Relaxed structures from a DFT study of a free-standing 0.61 nm diameter [0001] nanowire of WC (P-6m2); 8 atoms per repeat

They can include metastable forms, forms that only their symmetry keeps from distorting, and reference structures, such as a clean host or a free molecule. Many lattices were held, and may come from another functional.

A wire (4 C and 4 W atoms), relaxed in PBEsol:
8
Lattice="2.8405 0 0 0 16.5 0 0 -8.25 14.2894" pbc="T F F"
C 1.432 3.873 5.084
W 0.011 5.257 5.696
W 0.011 2.677 6.012
C 1.432 6.185 6.892
C 1.432 2.064 7.397
W 0.011 5.573 8.277
W 0.011 2.993 8.593
C 1.432 4.377 9.207

A wire (4 C and 4 W atoms), relaxed in PBEsol:
8
Lattice="2.8405 0 0 0 16.5 0 0 -8.25 14.2894" pbc="T F F"
C 1.42 3.788 5.159
W 0 2.43 5.825
W 0 5.11 5.88
C 1.42 6.133 6.985
C 1.42 2.117 7.304
W 0 3.14 8.409
W 0 5.82 8.464
C 1.42 4.462 9.13

A wire (4 C and 4 W atoms), relaxed in r2SCAN:
8
Lattice="2.8405 0 0 0 16.5 0 0 -8.25 14.2894" pbc="T F F"
C 1.42 3.815 5.15
W 0 5.17 5.803
W 0 2.472 5.858
C 1.42 6.135 6.955
C 1.42 2.115 7.334
W 0 5.778 8.432
W 0 3.08 8.487
C 1.42 4.435 9.14

A wire (4 C and 4 W atoms, net moment 1.1 μB), relaxed in r2SCAN:
8
Lattice="2.8405 0 0 0 16.5 0 0 -8.25 14.2894" pbc="T F F"
C 1.42 3.822 5.149
W 0 5.198 5.762
W 0 2.499 5.879
C 1.42 6.121 6.954
C 1.42 2.116 7.341
W 0 5.766 8.422
W 0 3.048 8.524
C 1.42 4.43 9.126
